Relaxed structures: Im-3m Na(111) on P-3m1 HfTe2(0001)

4 cells of Na(111) on 9 of HfTe2(0001), with [01-1] along [11-20]; the film is strained by +0.5% and +0.5% in the plane and +0.0% along its normal. The learned potential PET-MAD placed the film on the substrate, for up to three pairs of terminations. DFT then relaxed up to 6 Å on each side of the interface, with the rest of the substrate held and the rest of the film rigid, and the same atoms of each slab alone.

The interface (Hf18Na40Te36), relaxed in r2SCAN+rVV10:
94
Lattice="11.8922 0 0 -5.9461 10.2989 0 0 0 36" pbc="T T F"
Te 1.979 1.141 6.573
Te 5.943 1.141 6.573
Te 9.907 1.141 6.573
Te -0.003 4.574 6.573
Te 3.961 4.574 6.573
Te 7.925 4.574 6.573
Te -1.985 8.008 6.573
Te 1.979 8.008 6.573
Te 5.943 8.008 6.573
Hf 1.978 3.424 8.327
Hf 5.942 3.424 8.327
Hf 9.906 3.424 8.327
Hf -0.004 6.857 8.327
Hf 3.96 6.857 8.327
Hf 7.924 6.857 8.327
Hf -1.986 10.29 8.327
Hf 1.978 10.29 8.327
Hf 5.942 10.29 8.327
Te -0.004 2.288 10.074
Te 3.96 2.288 10.074
Te 7.925 2.288 10.074
Te -1.986 5.721 10.074
Te 1.978 5.721 10.074
Te 5.942 5.721 10.074
Te -3.968 9.154 10.074
Te -0.004 9.154 10.074
Te 3.96 9.154 10.074
Te 9.902 1.148 13.334
Te 1.975 1.165 13.338
Te 5.936 1.165 13.342
Te 0.007 4.569 13.338
Te 7.904 4.571 13.344
Te -1.989 8.01 13.327
Te 1.991 8.003 13.339
Te 5.923 8.002 13.34
Te 3.956 4.58 13.357
Hf 3.956 0.001 15.038
Hf -1.986 3.445 15.041
Hf 0.002 6.861 15.039
Hf 7.92 6.866 15.041
Hf -5.942 10.295 15.036
Hf 1.968 10.294 15.038
Hf 1.989 3.442 15.086
Hf 5.925 3.443 15.089
Hf 3.959 6.851 15.087
Te -1.988 5.729 16.831
Te -3.969 9.155 16.83
Te -0.01 9.153 16.826
Te 3.958 9.194 16.849
Te 3.956 2.245 16.877
Te -0.037 2.271 16.85
Te 7.953 2.271 16.854
Te 1.94 5.743 16.879
Te 5.976 5.745 16.882
Na 1.896 3.382 18.898
Na 6.018 3.379 18.898
Na 3.955 6.973 18.898
Na -1.986 8.022 18.906
Na -1.978 3.681 19.138
Na -5.729 10.175 19.146
Na 1.755 10.165 19.136
Na 3.938 0.903 20.939
Na 0.775 6.4 20.908
Na 7.136 6.418 20.892
Na 3.95 4.602 21.285
Na 9.895 1.124 21.546
Na 1.013 2.855 22.363
Na 6.878 2.869 22.377
Na 3.958 7.954 22.381
Na -2.003 7.988 22.54
Na -1.993 4.55 23.329
Na -4.972 9.702 23.342
Na 0.975 9.696 23.328
Na 3.93 4.512 24.272
Na 3.94 1.102 24.842
Na 9.886 1.102 24.842
Na 0.967 6.251 24.842
Na 6.913 6.251 24.842
Na 0.967 2.818 26.085
Na 6.913 2.818 26.085
Na -2.006 7.968 26.085
Na 3.94 7.968 26.085
Na -2.007 4.538 27.393
Na 3.939 4.538 27.393
Na -4.98 9.687 27.393
Na 0.966 9.687 27.393
Na 3.937 1.107 28.372
Na 9.883 1.107 28.372
Na 0.964 6.256 28.372
Na 6.91 6.256 28.372
Na 0.97 2.829 29.542
Na 6.916 2.829 29.542
Na -2.003 7.979 29.542
Na 3.943 7.979 29.542

The strained slab of Im-3m Na(111) alone (Na40), relaxed in r2SCAN+rVV10:
40
Lattice="11.8922 0 0 -5.9461 10.2989 0 0 0 24" pbc="T T F"
Na 6.686 2.94 6.656
Na 1.151 2.952 6.657
Na 3.905 7.764 6.663
Na -1.988 7.985 6.651
Na -2.032 4.482 7.866
Na -5.031 9.722 7.865
Na 1.003 9.742 7.922
Na 3.918 4.557 8.277
Na 9.902 1.109 8.818
Na 6.953 6.286 8.85
Na 3.927 1.065 8.855
Na 0.905 6.289 8.855
Na 0.957 2.826 10.202
Na 6.917 2.82 10.196
Na -2.021 7.98 10.19
Na 3.933 7.982 10.204
Na -2.015 4.547 11.468
Na -4.982 9.69 11.457
Na 0.951 9.684 11.488
Na 3.945 4.531 11.648
Na 3.94 1.101 12.564
Na 9.886 1.101 12.564
Na 0.967 6.25 12.564
Na 6.913 6.25 12.564
Na 0.967 2.818 13.807
Na 6.913 2.818 13.807
Na -2.007 7.967 13.807
Na 3.94 7.967 13.807
Na -2.007 4.537 15.115
Na 3.939 4.537 15.115
Na -4.98 9.687 15.115
Na 0.966 9.687 15.115
Na 3.937 1.106 16.094
Na 9.883 1.106 16.094
Na 0.964 6.256 16.094
Na 6.91 6.256 16.094
Na 0.97 2.829 17.264
Na 6.916 2.829 17.264
Na -2.003 7.978 17.264
Na 3.943 7.978 17.264
